Relaxed structures from a DFT study of the aqueous cleavage of the Si-O bond of SiF2-O in the ring SiF2O(SiH2O)4 (a cluster model of SiO2) by HF; 3 further explicit waters

They can include metastable forms and fragments. Learned potentials proposed many of the starting structures.

The reactants' complex (3 F, 15 H, 8 O and 5 Si atoms, singlet), relaxed in B3LYP-D4 in a continuum of water:
31
pbc="F F F"
F 2.146 2.232 2.687
Si 1.113 1.098 2.231
F 0.048 1.055 3.417
O 0.412 1.558 0.881
Si -0.015 2.487 -0.403
O -0.017 1.561 -1.741
Si 0.746 0.551 -2.777
O 1.723 -0.481 -1.965
Si 1.957 -2.007 -1.421
O 1.694 -2.094 0.19
Si 2.14 -1.849 1.736
O 1.921 -0.27 2.145
F -0.961 -1.106 1.588
O -2.966 0.815 1.705
O -1.226 -1.287 -0.794
O -3.27 0.417 -1.003
H -1.379 2.994 -0.183
H 0.977 3.574 -0.537
H -0.277 -0.194 -3.535
H 1.602 1.361 -3.666
H 3.368 -2.357 -1.687
H 1.025 -2.933 -2.091
H 1.323 -2.7 2.616
H 3.584 -2.116 1.887
H -2.226 0.182 1.804
H -3.222 0.69 -0.053
H -2.597 1.672 1.967
H -1.504 -2.176 -1.06
H -1.046 -1.217 0.564
H -3.08 1.22 -1.512
H -1.995 -0.68 -0.993

The products' complex (3 F, 15 H, 8 O and 5 Si atoms, singlet), relaxed in B3LYP-D4 in a continuum of water:
31
pbc="F F F"
F -1.028 1.397 1.977
Si -1.137 -0.245 2.461
F -1.304 -1.859 2.998
O 0.346 -0.548 1.795
Si 1.345 -1.834 1.631
O 2.681 -1.276 0.842
Si 3.211 0.106 0.145
O 2.128 0.586 -1.016
Si 1.441 -0.112 -2.35
O 0.175 -1.024 -1.87
Si -1.43 -1.338 -1.779
O -2.239 -0.067 -1.092
F -1.221 0.261 4.014
O 0.291 2.538 -0.02
O -1.559 2.384 -1.6
O -2.526 -0.374 1.529
H 1.78 -2.351 2.944
H 0.729 -2.89 0.806
H 4.511 -0.183 -0.486
H 3.279 1.206 1.124
H 0.983 0.982 -3.224
H 2.439 -0.989 -2.992
H -1.962 -1.494 -3.146
H -1.611 -2.536 -0.939
H 1.004 1.947 -0.345
H -0.703 2.501 -0.89
H -2.39 -0.109 -0.104
H -0.082 2.092 0.779
H -2.262 3.015 -1.363
H -2.97 -1.233 1.609
H -1.917 1.447 -1.44

An intermediate (3 F, 15 H, 8 O and 5 Si atoms, singlet), relaxed in B3LYP-D4 in a continuum of water:
31
pbc="F F F"
F 1.499 -0.55 -1.915
Si 2.408 -0.134 -0.525
F 3.781 -0.517 -1.324
O 1.637 -1.297 0.373
Si 0.665 -2.57 0.069
O -0.846 -2.07 -0.396
Si -1.671 -1.788 -1.798
O -1.963 -0.189 -1.958
Si -2.174 1.301 -1.331
O -0.749 1.833 -0.672
Si 0.72 2.33 -1.284
O 1.88 1.437 -0.58
F 3.367 0.259 0.852
O -0.616 1.201 2.013
O -1.907 -0.983 2.007
O 1.725 0.867 2.908
H 1.222 -3.429 -0.996
H 0.487 -3.298 1.337
H -2.965 -2.489 -1.699
H -0.871 -2.248 -2.948
H -2.569 2.202 -2.428
H -3.15 1.266 -0.227
H 0.928 3.731 -0.877
H 0.68 2.182 -2.753
H -2.864 -0.823 1.996
H -0.603 1.486 1.064
H 0.362 1.062 2.348
H -1.703 -1.418 1.152
H -1.135 0.302 2.042
H 2.385 0.67 2.204
H 2.04 1.674 3.345

An intermediate (3 F, 15 H, 8 O and 5 Si atoms, singlet), relaxed in B3LYP-D4 in a continuum of water:
31
pbc="F F F"
F 1.052 -2.979 0.222
Si 0.976 -1.548 -0.638
F 2.637 -1.351 -0.592
O 0.663 0.003 -1.288
Si 1.021 0.692 -2.717
O 0.961 2.326 -2.529
Si 0.068 3.567 -1.951
O -1.259 2.988 -1.178
Si -1.88 1.95 -0.079
O -0.737 1.519 1.011
Si 0.746 0.957 1.375
O 0.851 -0.697 1.064
F 0.998 -2.318 -2.124
O 0.484 -2.24 3.117
O -1.876 -2.653 1.676
O -0.895 -1.804 -0.552
H 0.022 0.307 -3.74
H 2.39 0.365 -3.168
H 0.894 4.335 -0.998
H -0.398 4.404 -3.073
H -2.965 2.632 0.647
H -2.37 0.744 -0.779
H 1.794 1.667 0.633
H 0.918 1.051 2.836
H -1.308 -2.124 0.326
H 0.501 -1.792 3.979
H 0.772 -1.317 1.865
H -2.589 -2.084 2.007
H -1.14 -2.552 2.32
H -1.419 -1.052 -0.873
H 1.088 -2.997 3.201
